Relaxed structures from a DFT study of cyclo[CCCHCHCH] adsorbed on Al/Sc-terminated Al3Sc(111)

They can include metastable forms and reference structures, such as a clean host or a free molecule. Learned potentials proposed many of the starting structures, and made any amorphous part.

A slab (Al48C5H3Sc16), relaxed in rev-vdW-DF2 with the first 32 atoms held:
72
Lattice="11.5808 0 0 -5.7904 10.0292 0 0 0 25" pbc="T T F"
Sc 0 0 6
Al 2.895 0 6
Sc 5.79 0 6
Al 8.686 0 6
Al -1.448 2.507 6
Al 1.448 2.507 6
Al 4.343 2.507 6
Al 7.238 2.507 6
Sc -2.895 5.015 6
Al 0 5.015 6
Sc 2.895 5.015 6
Al 5.79 5.015 6
Al -4.343 7.522 6
Al -1.448 7.522 6
Al 1.448 7.522 6
Al 4.343 7.522 6
Al 1.448 0.836 8.364
Al 4.343 0.836 8.364
Al 7.238 0.836 8.364
Al 10.133 0.836 8.364
Sc 0 3.343 8.364
Al 2.895 3.343 8.364
Sc 5.79 3.343 8.364
Al 8.686 3.343 8.364
Al -1.448 5.85 8.364
Al 1.448 5.85 8.364
Al 4.343 5.85 8.364
Al 7.238 5.85 8.364
Sc -2.895 8.358 8.364
Al 0 8.358 8.364
Sc 2.895 8.358 8.364
Al 5.79 8.358 8.364
Sc 2.898 1.679 10.709
Al -1.44 4.183 10.721
Al -2.892 6.703 10.727
Sc -0.005 6.691 10.725
Al 2.875 6.698 10.745
Al 1.441 9.179 10.739
Al 0.003 1.669 10.773
Al 5.79 1.707 10.754
Sc 8.679 1.667 10.754
Al 1.397 4.149 10.761
Al 4.367 4.171 10.751
Al 7.2 4.162 10.768
Sc 5.782 6.689 10.755
Al -4.351 9.206 10.77
Al -1.507 9.172 10.761
Al 4.288 9.166 10.874
Sc 5.753 0.004 13.021
Sc -2.885 5.027 13.034
Sc 2.877 4.983 13.02
Al -1.374 2.64 13.073
Al -4.196 7.532 13.077
Sc 0.052 0.035 13.24
Al 7.19 2.526 13.241
Al 1.473 2.56 13.205
Al 5.773 4.963 13.243
Al 1.475 7.541 13.183
Al -2.844 10.023 13.197
Al 4.357 2.523 13.26
Al -0.001 5.013 13.26
Al -1.446 7.525 13.265
Al 8.512 0.071 13.352
Al 4.319 7.327 13.379
C 4.802 8.63 14.772
C 4.077 9.881 14.764
C 10.698 0.826 15.418
C 6.057 8.873 15.429
H 10.414 1.849 15.673
H 6.806 8.122 15.688
C 0.333 0.209 15.81
H 1.142 0.681 16.365

A slab (Al48C5H3Sc16), relaxed in rev-vdW-DF2 with the first 32 atoms held:
72
Lattice="11.5808 0 0 -5.7904 10.0292 0 0 0 25" pbc="T T F"
Sc 0 0 6
Al 2.895 0 6
Sc 5.79 0 6
Al 8.686 0 6
Al -1.448 2.507 6
Al 1.448 2.507 6
Al 4.343 2.507 6
Al 7.238 2.507 6
Sc -2.895 5.015 6
Al 0 5.015 6
Sc 2.895 5.015 6
Al 5.79 5.015 6
Al -4.343 7.522 6
Al -1.448 7.522 6
Al 1.448 7.522 6
Al 4.343 7.522 6
Al 1.448 0.836 8.364
Al 4.343 0.836 8.364
Al 7.238 0.836 8.364
Al 10.133 0.836 8.364
Sc 0 3.343 8.364
Al 2.895 3.343 8.364
Sc 5.79 3.343 8.364
Al 8.686 3.343 8.364
Al -1.448 5.85 8.364
Al 1.448 5.85 8.364
Al 4.343 5.85 8.364
Al 7.238 5.85 8.364
Sc -2.895 8.358 8.364
Al 0 8.358 8.364
Sc 2.895 8.358 8.364
Al 5.79 8.358 8.364
Sc 2.9 1.666 10.715
Al -1.435 4.187 10.733
Al 1.434 4.175 10.731
Al -2.898 6.734 10.745
Sc 0.003 6.684 10.735
Al 2.892 6.7 10.731
Sc 5.797 6.685 10.715
Al -1.49 9.172 10.745
Al 1.446 9.178 10.733
Al -0.015 1.703 10.837
Al 5.787 1.704 10.754
Sc 8.679 1.675 10.795
Al 4.382 4.157 10.752
Al 7.209 4.166 10.754
Al -4.341 9.193 10.757
Al 4.308 9.191 10.837
Sc -2.909 5.05 13.021
Sc 2.903 5.01 13.022
Sc -0.038 10.024 13.021
Al 1.518 2.581 13.101
Al 4.315 7.423 13.101
Al 7.182 2.54 13.205
Al 0.003 5.003 13.222
Al -4.256 7.511 13.178
Al 1.46 7.525 13.221
Sc -5.745 10.002 13.228
Al -2.843 9.96 13.177
Al 4.362 2.523 13.269
Al -1.444 2.686 13.32
Al 5.787 4.99 13.269
Al -1.449 7.523 13.264
Al 2.742 9.937 13.32
C 9.853 0.166 14.758
C 10.574 1.413 14.758
C 0.252 1.177 15.417
C 4.894 9.223 15.418
H 0.994 1.933 15.683
H 4.607 8.202 15.684
C -5.474 9.844 15.808
H -4.661 9.373 16.36

A slab (Al48C5H3Sc16), relaxed in rev-vdW-DF2 with the first 32 atoms held:
72
Lattice="11.5808 0 0 -5.7904 10.0292 0 0 0 25" pbc="T T F"
Sc 0 0 6
Al 2.895 0 6
Sc 5.79 0 6
Al 8.686 0 6
Al -1.448 2.507 6
Al 1.448 2.507 6
Al 4.343 2.507 6
Al 7.238 2.507 6
Sc -2.895 5.015 6
Al 0 5.015 6
Sc 2.895 5.015 6
Al 5.79 5.015 6
Al -4.343 7.522 6
Al -1.448 7.522 6
Al 1.448 7.522 6
Al 4.343 7.522 6
Al 1.448 0.836 8.364
Al 4.343 0.836 8.364
Al 7.238 0.836 8.364
Al 10.133 0.836 8.364
Sc 0 3.343 8.364
Al 2.895 3.343 8.364
Sc 5.79 3.343 8.364
Al 8.686 3.343 8.364
Al -1.448 5.85 8.364
Al 1.448 5.85 8.364
Al 4.343 5.85 8.364
Al 7.238 5.85 8.364
Sc -2.895 8.358 8.364
Al 0 8.358 8.364
Sc 2.895 8.358 8.364
Al 5.79 8.358 8.364
Sc 2.892 1.674 10.697
Sc 8.68 1.696 10.72
Al 7.242 4.171 10.715
Al -2.886 6.687 10.715
Sc -0.024 6.679 10.72
Al 2.874 6.678 10.74
Sc 5.801 6.681 10.694
Al 4.34 9.216 10.74
Al 0.003 1.675 10.827
Al 5.78 1.724 10.776
Al -1.39 4.146 10.759
Al 1.446 4.175 10.827
Al 4.366 4.179 10.815
Al -4.331 9.174 10.814
Al -1.498 9.177 10.776
Al 1.466 9.183 10.79
Sc 5.739 0.03 13.047
Sc -2.865 4.998 13
Al 4.025 7.706 12.986
Al 8.581 0.069 13.25
Al 4.329 2.539 13.227
Al 5.849 4.949 13.229
Sc 2.974 5.12 13.192
Al -4.255 7.505 13.226
Sc 5.74 9.908 13.192
Al -2.929 10.027 13.226
Al -1.42 2.51 13.271
Al 1.437 2.514 13.293
Al 7.209 2.54 13.266
Al 0.012 4.99 13.271
Al -1.49 7.532 13.266
Al 1.336 7.579 13.251
C 4.85 6.342 14.407
C 5.62 7.676 14.403
C 4.334 6.216 15.73
C 5.474 8.193 15.723
H 3.769 5.357 16.105
H 5.937 9.113 16.093
C 4.693 7.329 16.506
H 4.434 7.482 17.553
